Relaxed structures from a DFT study of an N vacancy near the interface of SiO2 on GaN(1-100)

They can include metastable forms and reference structures, such as a clean host or a free molecule. Learned potentials proposed many of the starting structures, and made any amorphous part.

A periodic cell (Ga80H4N79O70Si35, charge +1), relaxed in r2SCAN:
268
Lattice="12.7344 0 0 0 10.3688 0 -0.7418 0.9081 25.2844" pbc="T T T"
N 10.898 4.73 0.415
Ga 10.88 2.777 0.581
N 4.575 4.86 0.629
Ga 1.406 8.05 0.6
N 10.845 9.893 0.617
N 1.482 10.047 0.552
Ga 1.436 2.844 0.66
N 7.716 4.629 0.696
N 1.395 4.789 0.66
Ga 10.93 7.938 0.653
Ga 7.741 8.031 0.69
Ga 4.607 2.907 0.803
Ga 4.557 8.077 0.803
N 4.616 10.035 0.823
Ga 7.731 2.721 0.945
N 7.713 10.004 0.903
Ga 12.515 0.357 1.123
N 12.52 2.212 1.544
Ga 9.334 5.378 1.547
Ga 12.482 5.451 1.478
Ga 2.978 5.5 1.597
N 9.348 7.326 1.628
N 12.553 7.435 1.614
Ga 9.356 0.234 1.728
Ga 2.983 0.309 1.69
N 9.414 2.172 1.72
N 2.982 2.255 1.673
Ga 6.173 5.443 1.653
N 2.921 7.441 1.675
N 6.166 7.388 1.683
Ga 6.152 0.279 1.836
N 6.117 2.218 1.832
N 12.507 4.788 3.339
Ga 12.515 2.823 3.409
N 2.967 4.816 3.432
N 9.355 4.778 3.418
Ga 9.379 2.822 3.523
Ga 2.966 2.857 3.502
N 6.155 4.81 3.491
Ga 2.943 8.033 3.505
Ga 6.161 8.007 3.526
Ga 9.353 7.975 3.469
Ga 12.532 8.02 3.466
N 9.399 9.936 3.523
N 2.922 9.993 3.493
Ga 6.153 2.86 3.61
N 6.151 9.958 3.608
Ga 1.352 5.428 4.344
Ga 1.308 0.229 4.402
Ga 11.016 0.199 4.412
N 1.345 2.187 4.368
N 7.784 2.189 4.442
N 10.981 2.159 4.399
Ga 4.549 5.447 4.405
Ga 7.77 5.426 4.396
Ga 10.949 5.416 4.351
N 1.356 7.393 4.422
N 4.538 7.396 4.421
N 7.769 7.373 4.419
N 10.961 7.379 4.398
Ga 7.782 0.233 4.459
Ga 4.531 0.254 4.462
N 4.534 2.206 4.451
Ga 1.36 2.829 6.226
Ga 10.947 2.82 6.243
N 1.363 4.786 6.185
N 4.559 4.795 6.235
N 7.763 4.784 6.229
N 10.939 4.778 6.193
N 1.365 9.965 6.231
N 10.956 9.953 6.243
Ga 4.553 2.842 6.277
Ga 7.768 2.831 6.275
Ga 1.373 8.011 6.277
Ga 4.547 8.015 6.274
Ga 7.76 8.007 6.266
Ga 10.956 8 6.261
N 4.542 9.966 6.268
N 7.764 9.959 6.272
N 2.949 2.193 7.142
Ga 2.953 5.426 7.145
N 6.163 2.192 7.159
N 9.36 2.188 7.178
N 12.521 2.184 7.159
Ga 6.165 5.424 7.158
Ga 9.356 5.413 7.161
Ga 12.518 5.416 7.157
N -0.198 7.368 7.212
N 2.955 7.378 7.204
N 6.149 7.375 7.166
N 9.365 7.365 7.161
Ga -0.205 10.6 7.188
Ga 2.955 10.609 7.176
Ga 6.151 10.604 7.165
Ga 9.358 10.603 7.171
Ga -0.225 2.828 8.995
Ga 2.959 2.83 8.976
Ga 6.166 2.833 8.997
Ga 9.344 2.826 9.03
N -0.221 4.783 8.991
N 2.953 4.786 8.97
N 6.17 4.786 8.99
N 9.354 4.776 8.996
Ga 6.142 8.009 9.015
Ga 9.37 8.007 9
N -0.205 9.954 9.005
N 2.954 9.962 8.994
N 6.144 9.959 8.981
N 9.354 9.963 8.993
Ga -0.179 8.006 9.077
Ga 2.956 8.017 9.071
N 1.369 2.167 9.863
N 4.565 2.176 9.864
N 10.932 2.19 9.945
Ga 1.37 5.446 9.918
Ga 4.558 5.432 9.882
Ga 7.768 5.397 9.943
N 7.763 7.35 9.863
Ga 4.551 10.585 9.917
Ga 7.736 10.616 9.883
Ga 10.944 10.599 9.926
N 7.741 2.202 9.951
Ga 10.929 5.403 9.96
N 4.551 7.382 9.983
N 10.951 7.357 9.957
Ga 1.38 10.572 9.953
N 1.402 7.39 10.086
Ga 1.375 2.859 11.646
Ga 4.551 2.835 11.67
N 1.359 4.821 11.722
N 4.559 4.793 11.681
Ga 7.772 8.024 11.654
N 4.53 9.948 11.732
N 10.946 9.942 11.734
N 7.721 9.969 11.677
Ga 7.711 2.824 11.821
Ga 10.939 2.838 11.789
N 7.785 4.766 11.797
N 10.906 4.785 11.806
Ga 10.957 7.993 11.786
N 1.385 9.922 11.77
Ga 4.573 8.014 11.858
Ga 1.413 8.003 12.035
N 2.949 2.216 12.523
N -0.165 2.135 12.617
N 9.335 2.137 12.649
N 6.249 7.323 12.615
Ga 9.323 10.573 12.606
N 6.088 2.129 12.723
Ga 2.982 5.403 12.663
Ga 6.145 5.368 12.659
N 9.32 7.41 12.656
Ga -0.204 10.536 12.707
Ga 6.133 10.536 12.675
Ga 2.961 10.605 12.731
Ga -0.216 5.358 12.761
Ga 9.341 5.429 12.816
N -0.244 7.311 12.916
N 3.098 7.358 13.117
H 9.362 2.414 13.633
Si 2.892 2.852 14.169
O 2.88 4.439 14.163
O 5.99 4.398 14.186
O 6.093 9.526 14.196
O 9.159 9.763 14.2
H 2.89 10.267 14.206
Si 0.033 2.748 14.252
Si 5.756 2.826 14.333
O -0.192 4.33 14.261
Si 6.372 7.953 14.266
Si 9.217 8.167 14.267
O -0.226 9.603 14.28
Si 12.151 8.063 14.527
O 9.468 5.018 14.587
O 1.505 2.284 14.785
O 4.271 2.341 14.824
Si 3.631 7.469 14.905
O 7.829 7.583 14.899
O 5.209 7.064 14.954
O 10.605 7.739 14.95
O 11.644 1.912 15.058
O 6.672 2.135 15.432
O 3.686 8.909 15.693
O 0.17 7.368 15.766
O 2.853 6.437 15.868
Si 9.358 4.703 16.162
O 7.897 4.127 16.509
Si 11.37 2.291 16.603
O 10.383 3.536 16.61
Si 7.275 2.689 16.821
O 8.261 1.469 17.129
O 9.61 5.877 17.243
O 0.043 2.725 17.257
Si 3.897 9.17 17.297
O 10.791 1.034 17.433
Si 0.1 7.587 17.385
Si 2.787 6.417 17.502
O 0.402 9.168 17.569
O 2.797 10.304 17.666
O 1.245 6.59 17.957
O 3.628 7.718 17.985
O 5.291 9.638 18.008
O 6.309 2.934 18.076
Si 9.363 1.075 18.199
O 3.426 5.103 18.188
O 11.479 7.298 18.195
Si 1.432 9.997 18.483
Si 10.118 6.539 18.62
Si 0.43 2.513 18.81
O 9.031 10.022 18.812
O 0.802 0.972 19.073
O 1.64 3.472 19.14
O 8.935 7.505 19.145
O 9.393 2.238 19.331
O 4.15 2.789 19.373
Si 3.109 4.013 19.354
Si 5.736 2.552 19.525
Si 5.63 9.846 19.607
O 11.935 2.949 19.747
O 1.814 9.015 19.687
Si 8.549 8.895 19.842
O 6.046 1.015 19.87
O 10.436 5.597 19.929
O 6.937 8.975 20.056
Si 10.587 2.398 20.416
O 4.309 9.544 20.523
O 6.37 3.433 20.742
O 3.159 4.64 20.837
Si 2.91 8.761 20.822
O 10.895 0.912 20.949
O 3.279 7.209 20.88
O 8.165 5.336 21.164
O 5.483 5.854 21.228
O 9.421 9.09 21.219
Si 9.765 5.079 21.316
O 10.087 3.495 21.491
Si 6.684 4.803 21.535
Si 3.881 5.887 21.519
O 12.061 8.98 21.77
Si 10.716 9.905 21.77
O 2.074 9.125 22.154
O 10.35 5.768 22.707
Si 0.589 9.283 22.774
O 3.486 5.818 23.106
O 0.335 10.883 23.083
O 6.69 4.698 23.168
O 10.541 10.424 23.296
O 2.663 0.919 23.805
O 8.209 11.066 23.795
O 8.273 6.63 23.949
O 5.443 11.097 23.894
Si 9.879 6.485 24.087
O 5.634 6.854 24.143
Si 9.738 1.044 24.238
Si 1.135 1.314 24.196
Si 6.898 5.876 24.243
O 0.536 8.443 24.156
O 10.158 2.589 24.379
O 0.783 2.865 24.353
Si 4.041 6.65 24.36
O 10.459 7.937 24.376
Si 6.873 1.196 24.544
Si 4.048 1.33 24.497
O 4.088 2.924 24.546
O 3.47 8.127 24.523
H 7.069 8.755 24.467
O 6.995 2.766 24.665
H 0.684 6.046 24.98

A periodic cell (Ga80H4N79O70Si35, charge +2, net moment 1 μB), relaxed in r2SCAN:
268
Lattice="12.7344 0 0 0 10.3688 0 -0.7418 0.9081 25.2844" pbc="T T T"
N 10.887 4.725 0.404
N 1.485 10.055 0.51
Ga 10.875 2.786 0.579
Ga 1.454 2.858 0.637
N 1.404 4.796 0.638
N 4.575 4.87 0.623
Ga 10.924 7.922 0.642
Ga 1.41 8.059 0.577
N 10.834 9.865 0.606
N 7.712 4.635 0.688
Ga 7.74 8.038 0.673
Ga 4.614 2.92 0.791
Ga 4.559 8.087 0.789
N 4.613 10.046 0.801
Ga 12.497 0.434 0.895
Ga 7.731 2.73 0.936
N 7.718 10.013 0.885
Ga 12.48 5.419 1.443
N 12.53 2.226 1.53
Ga 9.324 5.382 1.535
Ga 2.982 5.514 1.583
Ga 6.172 5.453 1.642
N 9.344 7.327 1.625
N 12.556 7.409 1.589
Ga 9.359 0.235 1.712
Ga 2.977 0.321 1.661
N 9.418 2.173 1.714
N 2.987 2.264 1.662
N 6.167 7.399 1.673
N 2.918 7.456 1.668
Ga 6.152 0.286 1.815
N 6.12 2.223 1.825
N 12.508 4.789 3.334
Ga 12.52 2.812 3.397
N 2.975 4.827 3.421
N 9.346 4.783 3.41
Ga 12.534 7.792 3.447
Ga 9.363 2.837 3.512
Ga 2.988 2.877 3.485
N 6.154 4.819 3.484
Ga 2.951 8.034 3.496
Ga 6.162 8.008 3.517
Ga 9.343 7.97 3.462
N 9.381 9.935 3.514
N 2.938 10 3.475
Ga 6.155 2.871 3.602
N 6.151 9.961 3.588
N 1.361 2.219 4.375
N 4.538 2.213 4.447
N 7.782 2.194 4.44
N 10.973 2.186 4.405
Ga 1.37 5.401 4.352
Ga 7.763 5.432 4.398
Ga 10.933 5.388 4.358
Ga 4.555 5.457 4.406
N 1.37 7.387 4.426
N 4.539 7.405 4.418
N 7.766 7.38 4.418
N 10.948 7.369 4.402
Ga 7.755 0.241 4.461
Ga 1.472 0.309 4.49
Ga 4.558 0.264 4.46
Ga 10.856 0.272 4.499
N 1.365 4.797 6.193
N 4.559 4.802 6.232
N 7.762 4.789 6.228
N 10.938 4.787 6.201
N 1.368 9.968 6.245
Ga 1.363 2.85 6.253
Ga 7.766 2.838 6.28
Ga 10.944 2.84 6.269
Ga 4.556 2.85 6.28
Ga 1.374 8.008 6.287
Ga 4.55 8.021 6.277
Ga 7.756 8.011 6.271
Ga 10.955 7.997 6.272
N 4.543 9.974 6.263
N 7.761 9.965 6.27
N 10.953 9.954 6.26
N 2.952 2.197 7.146
N 6.162 2.197 7.159
N 9.358 2.192 7.182
N 12.522 2.191 7.162
Ga 2.961 5.434 7.157
Ga 6.165 5.429 7.165
Ga 9.348 5.419 7.173
Ga 12.518 5.426 7.17
N -0.198 7.378 7.213
N 2.957 7.386 7.205
N 6.148 7.38 7.167
N 9.363 7.371 7.162
Ga -0.205 10.612 7.205
Ga 2.975 10.617 7.206
Ga 6.15 10.61 7.177
Ga 9.338 10.61 7.202
Ga -0.225 2.833 9.012
Ga 2.961 2.835 8.991
Ga 6.165 2.837 9.007
Ga 9.341 2.832 9.045
N -0.222 4.787 8.994
N 2.953 4.79 8.973
N 6.169 4.789 8.991
N 9.352 4.779 9
Ga 6.141 8.011 9.025
Ga 9.368 8.007 9.014
N -0.205 9.958 9.008
N 2.956 9.963 9.006
N 6.143 9.961 8.985
N 9.351 9.963 9.005
Ga -0.179 8.01 9.091
Ga 2.957 8.017 9.085
N 1.37 2.169 9.867
N 4.565 2.177 9.868
N 10.931 2.192 9.95
Ga 1.37 5.448 9.929
Ga 4.559 5.434 9.893
N 7.762 7.351 9.867
Ga 4.554 10.587 9.935
Ga 7.731 10.618 9.9
Ga 10.943 10.602 9.941
N 7.739 2.204 9.955
Ga 7.765 5.399 9.954
Ga 10.927 5.405 9.972
N 4.551 7.383 9.988
N 10.951 7.359 9.961
Ga 1.38 10.574 9.969
N 1.401 7.392 10.089
Ga 4.551 2.835 11.681
Ga 1.375 2.859 11.658
N 1.357 4.82 11.726
N 4.558 4.792 11.686
Ga 7.771 8.023 11.665
N 4.53 9.947 11.741
N 10.945 9.941 11.742
N 7.719 9.968 11.687
Ga 7.709 2.825 11.834
Ga 10.939 2.839 11.803
N 7.782 4.765 11.8
N 10.905 4.785 11.81
Ga 10.957 7.992 11.799
N 1.384 9.921 11.777
Ga 4.571 8.013 11.871
Ga 1.413 8.002 12.052
N 2.949 2.214 12.529
N -0.166 2.134 12.621
N 6.247 7.321 12.62
Ga 9.322 10.572 12.619
N 6.087 2.128 12.727
N 9.333 2.136 12.655
Ga 2.981 5.402 12.671
Ga 6.144 5.368 12.669
N 9.318 7.408 12.661
Ga -0.205 10.535 12.72
Ga 6.132 10.535 12.69
Ga 2.96 10.605 12.744
Ga -0.217 5.357 12.771
Ga 9.338 5.428 12.824
N -0.245 7.309 12.921
N 3.095 7.356 13.121
H 9.358 2.415 13.639
Si 2.892 2.85 14.179
O 2.878 4.437 14.168
O 5.989 4.395 14.191
O 6.09 9.521 14.204
O 9.157 9.758 14.208
H 2.885 10.26 14.216
Si 0.032 2.745 14.261
Si 5.756 2.823 14.341
O -0.195 4.327 14.266
Si 6.369 7.948 14.276
Si 9.215 8.163 14.277
O -0.226 9.598 14.287
Si 12.15 8.058 14.538
O 9.455 5.001 14.586
O 1.505 2.28 14.79
O 4.271 2.337 14.829
Si 3.629 7.463 14.916
O 7.826 7.576 14.904
O 5.205 7.055 14.955
O 10.603 7.731 14.954
O 11.643 1.903 15.058
O 6.677 2.126 15.431
O 3.686 8.905 15.696
O 0.168 7.361 15.773
O 2.85 6.431 15.877
Si 9.35 4.689 16.163
O 7.89 4.116 16.521
Si 11.365 2.28 16.605
O 10.372 3.52 16.606
Si 7.271 2.674 16.827
O 8.251 1.449 17.135
O 9.613 5.869 17.233
O 0.034 2.723 17.259
Si 3.894 9.168 17.302
O 10.787 1.022 17.432
Si 0.097 7.582 17.393
Si 2.784 6.413 17.512
O 0.395 9.164 17.573
O 2.792 10.3 17.666
O 1.242 6.587 17.967
O 3.624 7.717 17.991
O 5.288 9.636 18.009
O 6.297 2.916 18.076
Si 9.359 1.056 18.197
O 3.423 5.099 18.2
O 11.474 7.291 18.202
Si 1.426 9.997 18.481
Si 10.114 6.525 18.614
Si 0.421 2.512 18.812
O 9.042 10 18.81
O 0.797 0.972 19.075
O 1.625 3.477 19.148
O 8.926 7.481 19.144
O 9.385 2.216 19.334
O 4.134 2.769 19.366
Si 3.102 4 19.356
Si 5.721 2.538 19.524
Si 5.629 9.836 19.608
O 1.806 9.02 19.69
O 11.925 2.939 19.752
Si 8.546 8.875 19.834
O 6.037 1.005 19.884
O 10.428 5.572 19.92
O 6.937 8.965 20.055
Si 10.578 2.383 20.416
O 4.313 9.519 20.527
O 6.347 3.429 20.741
O 3.168 4.613 20.847
Si 2.908 8.746 20.811
O 3.252 7.187 20.863
O 10.889 0.901 20.963
O 8.155 5.323 21.167
O 5.478 5.863 21.222
O 9.422 9.063 21.214
Si 9.754 5.058 21.303
O 10.072 3.475 21.498
Si 6.668 4.8 21.524
Si 3.874 5.878 21.506
O 12.068 8.961 21.752
Si 10.719 9.878 21.752
O 2.084 9.105 22.156
O 10.343 5.75 22.698
Si 0.594 9.269 22.752
O 3.488 5.821 23.101
O 0.345 10.876 23.054
O 6.667 4.704 23.163
O 10.55 10.375 23.294
O 2.687 0.939 23.761
O 8.218 11.087 23.76
O 8.267 6.634 23.944
O 5.459 11.118 23.879
Si 1.159 1.315 24.148
Si 9.872 6.478 24.064
O 5.633 6.874 24.148
O 0.526 8.44 24.145
Si 9.745 1.003 24.217
Si 6.889 5.883 24.229
O 0.781 2.859 24.338
Si 4.038 6.659 24.346
O 10.287 2.517 24.424
O 10.466 7.92 24.373
Si 6.888 1.213 24.525
Si 4.061 1.345 24.473
O 4.106 2.938 24.538
O 3.456 8.132 24.52
H 7.091 8.767 24.451
O 7.046 2.78 24.656
H 0.694 6.06 24.96

A periodic cell (Ga80H4N79O70Si35, charge +3), relaxed in r2SCAN:
268
Lattice="12.7344 0 0 0 10.3688 0 -0.7418 0.9081 25.2844" pbc="T T T"
N 10.877 4.715 0.39
N 1.48 10.069 0.473
Ga 10.881 2.793 0.59
Ga 1.469 2.868 0.622
N 1.416 4.801 0.615
N 4.575 4.881 0.617
Ga 10.918 7.905 0.636
Ga 1.409 8.075 0.554
N 10.821 9.834 0.606
Ga 12.473 0.512 0.696
N 7.708 4.641 0.68
Ga 7.739 8.045 0.655
Ga 4.622 2.934 0.777
Ga 4.558 8.099 0.772
N 4.61 10.057 0.777
Ga 7.731 2.74 0.924
N 7.721 10.023 0.864
Ga 12.48 5.395 1.395
N 12.542 2.239 1.53
Ga 9.315 5.385 1.522
Ga 2.968 0.333 1.629
Ga 2.985 5.532 1.566
Ga 6.171 5.464 1.629
N 9.338 7.325 1.623
N 12.56 7.384 1.563
Ga 9.361 0.233 1.693
N 9.424 2.171 1.708
N 2.994 2.274 1.651
N 6.167 7.41 1.659
N 2.913 7.474 1.658
Ga 6.151 0.293 1.788
N 6.125 2.229 1.816
N 12.509 4.807 3.33
Ga 12.528 2.813 3.386
N 2.985 4.842 3.41
N 9.338 4.79 3.403
Ga 12.536 7.558 3.421
Ga 3.01 2.902 3.464
Ga 9.349 2.856 3.496
N 6.155 4.829 3.476
Ga 2.954 8.037 3.485
Ga 6.162 8.007 3.505
Ga 9.337 7.962 3.455
N 9.362 9.936 3.503
N 2.952 10.008 3.455
Ga 6.158 2.883 3.591
N 6.151 9.961 3.563
N 1.375 2.249 4.381
N 4.542 2.22 4.443
N 7.783 2.198 4.437
N 10.969 2.208 4.409
Ga 1.396 5.385 4.365
Ga 7.756 5.441 4.4
Ga 10.912 5.37 4.369
Ga 4.563 5.468 4.406
N 1.376 7.39 4.423
N 4.539 7.417 4.412
N 7.763 7.387 4.417
N 10.944 7.37 4.399
Ga 7.719 0.247 4.458
Ga 4.592 0.272 4.453
Ga 1.686 0.409 4.596
Ga 10.641 0.366 4.609
N 1.367 4.812 6.203
N 4.559 4.81 6.228
N 7.762 4.796 6.226
N 10.936 4.801 6.209
N 1.367 9.976 6.243
Ga 7.763 2.847 6.284
Ga 1.365 2.877 6.281
Ga 4.559 2.86 6.282
Ga 10.945 2.864 6.296
Ga 1.375 8.009 6.288
Ga 4.552 8.027 6.277
Ga 7.753 8.015 6.275
Ga 10.954 7.995 6.274
N 4.543 9.984 6.257
N 7.76 9.973 6.266
N 10.955 9.959 6.264
N 2.955 2.201 7.147
Ga -0.204 0.263 7.217
N -0.212 2.204 7.166
N 6.162 2.203 7.159
N 9.357 2.196 7.183
Ga 2.97 5.446 7.169
Ga 6.164 5.435 7.172
Ga 9.34 5.43 7.185
Ga 12.518 5.441 7.183
N -0.198 7.393 7.21
N 2.959 7.398 7.204
N 6.147 7.387 7.168
N 9.362 7.382 7.162
Ga 2.994 10.623 7.24
Ga 6.149 10.618 7.189
Ga 9.316 10.616 7.238
Ga -0.225 2.841 9.03
Ga 2.964 2.842 9.005
Ga 6.165 2.843 9.016
N -0.223 4.794 8.996
N 2.954 4.796 8.976
N 6.168 4.793 8.992
N 9.351 4.785 9.003
Ga 6.14 8.014 9.034
Ga 9.367 8.007 9.026
N -0.205 9.966 9.007
N 2.957 9.965 9.019
N 6.142 9.965 8.988
N 9.35 9.964 9.02
Ga 9.339 2.839 9.06
Ga -0.178 8.017 9.103
Ga 2.957 8.018 9.097
N 1.371 2.173 9.871
N 4.566 2.18 9.873
Ga 4.561 5.437 9.904
Ga 1.37 5.454 9.939
N 7.76 7.354 9.87
Ga 7.725 10.622 9.918
N 7.738 2.207 9.959
N 10.93 2.196 9.954
Ga 7.762 5.402 9.964
Ga 10.927 5.41 9.983
N 4.551 7.386 9.992
N 10.952 7.364 9.964
Ga 1.378 10.58 9.984
Ga 4.558 10.591 9.953
Ga 10.945 10.608 9.956
N 1.399 7.397 10.09
Ga 4.551 2.837 11.693
Ga 1.376 2.861 11.67
N 1.357 4.821 11.73
N 4.558 4.792 11.691
Ga 7.769 8.024 11.675
N 10.946 9.943 11.749
N 7.718 9.969 11.697
Ga 7.707 2.827 11.847
Ga 10.939 2.842 11.816
N 7.78 4.766 11.803
N 10.904 4.786 11.813
Ga 10.957 7.993 11.811
N 1.382 9.922 11.784
N 4.53 9.947 11.751
Ga 4.57 8.014 11.884
Ga 1.414 8.005 12.07
N 2.949 2.213 12.534
N -0.165 2.134 12.626
N 6.246 7.322 12.625
Ga 9.322 10.573 12.632
N 6.086 2.127 12.732
N 9.333 2.138 12.662
Ga 2.98 5.403 12.679
Ga 6.143 5.369 12.68
N 9.317 7.408 12.665
Ga -0.206 10.537 12.735
Ga 6.132 10.536 12.707
Ga -0.217 5.358 12.781
Ga 9.335 5.429 12.83
Ga 2.959 10.606 12.756
N -0.245 7.308 12.926
N 3.092 7.355 13.125
H 9.358 2.419 13.646
Si 2.891 2.85 14.188
O 2.876 4.436 14.172
O 5.989 4.393 14.196
O 6.088 9.517 14.214
O 9.156 9.756 14.216
H 2.884 10.256 14.226
Si 0.031 2.744 14.27
O -0.199 4.325 14.271
Si 6.367 7.945 14.285
Si 9.213 8.16 14.286
O -0.223 9.593 14.294
Si 5.756 2.822 14.35
Si 12.15 8.054 14.549
O 9.445 4.985 14.584
O 1.504 2.278 14.795
O 4.271 2.336 14.833
Si 3.627 7.458 14.928
O 7.826 7.571 14.908
O 5.203 7.047 14.955
O 10.603 7.726 14.957
O 11.643 1.894 15.058
O 6.678 2.118 15.432
O 3.686 8.901 15.699
O 0.168 7.35 15.779
O 2.849 6.423 15.884
Si 9.341 4.675 16.163
O 7.882 4.107 16.527
Si 11.356 2.267 16.606
O 10.357 3.5 16.6
Si 7.267 2.663 16.834
O 8.241 1.433 17.143
O 9.617 5.858 17.223
O 0.019 2.72 17.265
Si 3.891 9.164 17.306
O 10.781 1.005 17.429
Si 0.095 7.572 17.401
Si 2.783 6.406 17.521
O 0.39 9.155 17.575
O 2.788 10.295 17.667
O 1.241 6.58 17.974
O 3.622 7.713 17.995
O 5.287 9.633 18.009
O 6.291 2.905 18.081
Si 9.355 1.039 18.197
O 3.423 5.093 18.209
O 11.472 7.279 18.208
Si 1.42 9.993 18.48
Si 10.111 6.509 18.608
Si 0.413 2.506 18.816
O 9.049 9.983 18.815
O 0.789 0.965 19.074
O 1.616 3.473 19.148
O 8.919 7.459 19.14
O 9.383 2.2 19.336
O 4.123 2.752 19.366
Si 3.096 3.987 19.357
Si 5.71 2.524 19.526
Si 5.63 9.825 19.607
O 1.8 9.019 19.693
O 11.921 2.923 19.768
Si 8.543 8.854 19.828
O 6.034 0.994 19.892
O 10.418 5.547 19.911
O 6.937 8.953 20.054
Si 10.57 2.367 20.42
O 4.316 9.502 20.528
O 6.332 3.419 20.746
Si 2.908 8.736 20.802
O 3.167 4.594 20.853
O 3.235 7.173 20.855
O 10.872 0.889 20.984
O 8.146 5.311 21.171
O 5.471 5.864 21.214
O 9.422 9.032 21.212
Si 9.744 5.039 21.292
O 10.058 3.456 21.507
Si 6.655 4.794 21.515
Si 3.867 5.869 21.495
O 12.078 8.946 21.732
Si 10.719 9.848 21.737
O 2.094 9.098 22.157
O 10.336 5.733 22.69
Si 0.6 9.262 22.731
O 0.35 10.874 23.029
O 3.49 5.819 23.097
O 6.645 4.71 23.161
O 10.559 10.314 23.297
O 2.705 0.963 23.721
O 8.233 11.115 23.728
O 8.262 6.639 23.937
O 5.476 11.141 23.862
Si 9.865 6.471 24.043
Si 1.175 1.318 24.109
O 0.519 8.442 24.132
Si 9.757 0.945 24.209
Si 6.88 5.891 24.215
O 5.632 6.894 24.153
O 0.775 2.857 24.328
Si 4.036 6.668 24.332
Si 4.072 1.362 24.448
O 10.474 7.899 24.376
H 7.12 8.781 24.434
Si 6.903 1.231 24.504
O 10.44 2.422 24.488
O 4.125 2.953 24.528
O 3.444 8.136 24.514
O 7.098 2.795 24.646
H 0.708 6.067 24.938
